Relaxed structures: Fm-3m LiCl(100) on Fd-3m C(110)

5 cells of LiCl(100) on 7 of C(110), with [011] along [001]; the film is strained by −1.0% and −2.0% in the plane and +1.2% along its normal. The learned potential PET-MAD placed the film on the substrate, for up to three pairs of terminations. DFT then relaxed up to 6 Å on each side of the interface, with the rest of the substrate held and the rest of the film rigid, and the same atoms of each slab alone.

The interface (154 C, 40 Cl, 14 H and 40 Li atoms), relaxed in r2SCAN+rVV10:
248
Lattice="0 3.5588 0 -17.6152 0 0 0 0 48" pbc="T T F"
H -15.1 1.197 6.959
H -12.584 1.197 6.959
H -10.067 1.197 6.959
H -7.551 1.197 6.959
H -5.034 1.197 6.959
H -2.518 1.197 6.959
H -0.001 1.197 6.959
H -16.358 3.25 6.959
H -13.841 3.25 6.959
H -11.325 3.25 6.959
H -8.808 3.25 6.959
H -6.292 3.25 6.959
H -3.775 3.25 6.959
H -1.259 3.25 6.959
C -15.099 1.797 7.87
C -12.583 1.797 7.87
C -10.066 1.797 7.87
C -7.55 1.797 7.87
C -5.033 1.797 7.87
C -2.517 1.797 7.87
C 0 1.797 7.87
C -16.357 2.65 7.87
C -13.841 2.65 7.87
C -11.324 2.65 7.87
C -8.808 2.65 7.87
C -6.291 2.65 7.87
C -3.775 2.65 7.87
C -1.258 2.65 7.87
C -16.358 0.003 9.099
C -13.841 0.003 9.099
C -11.325 0.003 9.099
C -8.808 0.003 9.099
C -6.292 0.003 9.099
C -3.775 0.003 9.099
C -1.259 0.003 9.099
C -15.099 0.886 9.099
C -12.583 0.886 9.099
C -10.066 0.886 9.099
C -7.55 0.886 9.099
C -5.033 0.886 9.099
C -2.517 0.886 9.099
C 0 0.886 9.099
C -15.099 1.778 10.355
C -12.582 1.778 10.355
C -10.066 1.778 10.355
C -7.549 1.778 10.355
C -5.033 1.778 10.355
C -2.516 1.778 10.355
C 0 1.778 10.355
C -16.357 2.669 10.354
C -13.841 2.669 10.354
C -11.325 2.669 10.354
C -8.808 2.669 10.354
C -6.292 2.669 10.354
C -3.775 2.669 10.354
C -1.259 2.669 10.354
C -16.357 0 11.609
C -13.841 0 11.609
C -11.324 0 11.609
C -8.808 0 11.609
C -6.291 0 11.609
C -3.775 0 11.609
C -1.258 0 11.609
C -15.099 0.89 11.609
C -12.582 0.89 11.609
C -10.066 0.89 11.609
C -7.549 0.89 11.609
C -5.033 0.89 11.609
C -2.517 0.89 11.609
C 0 0.89 11.609
C -15.099 1.779 12.867
C -12.582 1.779 12.867
C -10.066 1.779 12.867
C -7.549 1.779 12.867
C -5.033 1.779 12.867
C -2.517 1.779 12.867
C 0 1.779 12.867
C -16.357 2.669 12.867
C -13.841 2.669 12.867
C -11.324 2.669 12.867
C -8.808 2.669 12.867
C -6.291 2.669 12.867
C -3.775 2.669 12.867
C -1.258 2.669 12.867
C -16.357 0 14.126
C -13.841 0 14.126
C -11.324 0 14.126
C -8.808 0 14.126
C -6.291 0 14.126
C -3.775 0 14.126
C -1.258 0 14.126
C -15.099 0.89 14.126
C -12.582 0.89 14.126
C -10.066 0.89 14.126
C -7.549 0.89 14.126
C -5.033 0.89 14.126
C -2.517 0.89 14.126
C 0 0.89 14.126
C -15.099 1.779 15.384
C -12.582 1.779 15.384
C -10.066 1.779 15.384
C -7.549 1.779 15.384
C -5.033 1.779 15.384
C -2.517 1.779 15.384
C 0 1.779 15.384
C -16.357 2.669 15.384
C -13.841 2.669 15.384
C -11.324 2.669 15.384
C -8.808 2.669 15.384
C -6.291 2.669 15.384
C -3.775 2.669 15.384
C -1.258 2.669 15.384
C -16.357 0 16.642
C -13.841 0 16.642
C -11.324 0 16.642
C -8.808 0 16.642
C -6.291 0 16.642
C -3.775 0 16.642
C -1.258 0 16.642
C -15.099 0.89 16.642
C -12.582 0.89 16.642
C -10.066 0.89 16.642
C -7.549 0.89 16.642
C -5.033 0.89 16.642
C -2.517 0.89 16.642
C 0 0.89 16.642
C -15.098 1.783 17.894
C -12.582 1.782 17.896
C -10.065 1.781 17.897
C -7.549 1.783 17.894
C -5.032 1.783 17.894
C -2.517 1.781 17.897
C 0 1.783 17.895
C -16.357 2.666 17.896
C -13.84 2.667 17.896
C -11.323 2.666 17.895
C -8.808 2.666 17.895
C -6.29 2.667 17.896
C -3.773 2.667 17.895
C -1.259 2.666 17.895
C -16.356 0.034 19.189
C -13.84 0.034 19.189
C -11.323 0.035 19.188
C -8.806 0.035 19.189
C -6.29 0.034 19.189
C -3.774 0.035 19.189
C -1.257 0.036 19.189
C -15.098 0.855 19.189
C -12.581 0.855 19.189
C -10.065 0.856 19.19
C -7.549 0.855 19.189
C -5.032 0.855 19.188
C -2.515 0.856 19.19
C 0.001 0.856 19.189
C -17.613 1.884 20.245
C -15.098 1.887 20.232
C -12.583 1.884 20.245
C -7.547 1.886 20.236
C -5.033 1.886 20.235
C -16.358 2.565 20.25
C -11.322 2.562 20.233
C -8.808 2.564 20.24
C -3.772 2.564 20.24
C -1.258 2.563 20.233
C -10.064 1.883 20.255
C -2.516 1.883 20.255
C -13.838 2.565 20.25
C -6.29 2.567 20.255
Cl -11.582 0.431 23.205
Cl -8.059 0.444 23.205
Cl -4.536 0.445 23.205
Cl -1.013 0.431 23.205
Cl -15.105 0.452 23.205
Li -16.866 2.222 23.325
Li -13.344 2.222 23.325
Li -9.821 2.212 23.324
Li -6.297 2.228 23.324
Li -2.774 2.211 23.324
Li -15.105 0.441 25.759
Li -11.582 0.437 25.759
Li -8.059 0.44 25.758
Li -4.536 0.44 25.758
Li -1.013 0.437 25.759
Cl -16.867 2.219 25.799
Cl -13.344 2.219 25.799
Cl -9.821 2.218 25.798
Cl -6.298 2.221 25.798
Cl -2.774 2.218 25.798
Cl -15.105 0.438 28.356
Cl -11.582 0.438 28.356
Cl -8.059 0.438 28.356
Cl -4.536 0.438 28.356
Cl -1.013 0.438 28.356
Li -16.867 2.218 28.356
Li -13.344 2.218 28.356
Li -9.821 2.218 28.356
Li -6.298 2.218 28.356
Li -2.775 2.218 28.356
Li -15.105 0.438 30.929
Li -11.582 0.438 30.929
Li -8.059 0.438 30.929
Li -4.536 0.438 30.929
Li -1.013 0.438 30.929
Cl -16.867 2.218 30.929
Cl -13.344 2.218 30.929
Cl -9.821 2.218 30.929
Cl -6.298 2.218 30.929
Cl -2.775 2.218 30.929
Cl -15.105 0.438 33.501
Cl -11.582 0.438 33.501
Cl -8.059 0.438 33.501
Cl -4.536 0.438 33.501
Cl -1.013 0.438 33.501
Li -16.867 2.218 33.501
Li -13.344 2.218 33.501
Li -9.821 2.218 33.501
Li -6.298 2.218 33.501
Li -2.775 2.218 33.501
Li -15.105 0.438 36.073
Li -11.582 0.438 36.073
Li -8.059 0.438 36.073
Li -4.536 0.438 36.073
Li -1.013 0.438 36.073
Cl -16.867 2.218 36.073
Cl -13.344 2.218 36.073
Cl -9.821 2.218 36.073
Cl -6.298 2.218 36.073
Cl -2.775 2.218 36.073
Cl -15.105 0.436 38.617
Cl -11.582 0.436 38.617
Cl -8.059 0.436 38.617
Cl -4.536 0.436 38.617
Cl -1.013 0.436 38.617
Li -16.86 2.222 38.684
Li -13.337 2.222 38.684
Li -9.814 2.222 38.684
Li -6.291 2.222 38.684
Li -2.768 2.222 38.684
Li -15.103 0.44 41.063
Li -11.58 0.44 41.063
Li -8.057 0.44 41.063
Li -4.534 0.44 41.063
Li -1.011 0.44 41.063
Cl -16.864 2.215 41.244
Cl -13.341 2.215 41.244
Cl -9.818 2.215 41.244
Cl -6.295 2.215 41.244
Cl -2.772 2.215 41.244

The strained slab of Fm-3m LiCl(100) alone (40 Cl and 40 Li atoms), relaxed in r2SCAN+rVV10:
80
Lattice="0 3.5588 0 -17.6152 0 0 0 0 32" pbc="T T F"
Cl -15.102 0.407 6.971
Cl -11.582 0.428 6.975
Cl -8.057 0.418 6.97
Cl -4.529 0.411 6.967
Cl -1.007 0.425 6.973
Li -16.864 2.199 7.16
Li -13.344 2.191 7.164
Li -9.821 2.209 7.162
Li -6.296 2.193 7.164
Li -2.774 2.208 7.158
Li -15.103 0.414 9.53
Li -11.586 0.423 9.515
Li -8.064 0.427 9.517
Li -4.534 0.414 9.519
Li -1.012 0.419 9.514
Cl -16.86 2.194 9.601
Cl -13.339 2.201 9.601
Cl -9.818 2.199 9.6
Cl -6.294 2.197 9.595
Cl -2.771 2.196 9.598
Cl -15.103 0.418 12.146
Cl -11.58 0.418 12.146
Cl -8.057 0.418 12.146
Cl -4.534 0.418 12.146
Cl -1.011 0.418 12.146
Li -16.865 2.198 12.146
Li -13.342 2.198 12.146
Li -9.819 2.198 12.146
Li -6.295 2.198 12.146
Li -2.773 2.198 12.146
Li -15.103 0.418 14.718
Li -11.58 0.418 14.718
Li -8.057 0.418 14.718
Li -4.534 0.418 14.718
Li -1.011 0.418 14.718
Cl -16.865 2.198 14.718
Cl -13.342 2.198 14.718
Cl -9.819 2.198 14.718
Cl -6.295 2.198 14.718
Cl -2.773 2.198 14.718
Cl -15.103 0.418 17.291
Cl -11.58 0.418 17.291
Cl -8.057 0.418 17.291
Cl -4.534 0.418 17.291
Cl -1.011 0.418 17.291
Li -16.865 2.198 17.291
Li -13.342 2.198 17.291
Li -9.819 2.198 17.291
Li -6.295 2.198 17.291
Li -2.773 2.198 17.291
Li -15.103 0.418 19.863
Li -11.58 0.418 19.863
Li -8.057 0.418 19.863
Li -4.534 0.418 19.863
Li -1.011 0.418 19.863
Cl -16.865 2.198 19.863
Cl -13.342 2.198 19.863
Cl -9.819 2.198 19.863
Cl -6.295 2.198 19.863
Cl -2.773 2.198 19.863
Cl -15.103 0.416 22.407
Cl -11.58 0.416 22.407
Cl -8.057 0.416 22.407
Cl -4.534 0.416 22.407
Cl -1.011 0.416 22.407
Li -16.858 2.203 22.473
Li -13.335 2.203 22.473
Li -9.812 2.203 22.473
Li -6.289 2.203 22.473
Li -2.765 2.203 22.473
Li -15.101 0.42 24.852
Li -11.578 0.42 24.852
Li -8.055 0.42 24.852
Li -4.532 0.42 24.852
Li -1.008 0.42 24.852
Cl -16.862 2.195 25.033
Cl -13.339 2.195 25.033
Cl -9.816 2.195 25.033
Cl -6.293 2.195 25.033
Cl -2.77 2.195 25.033
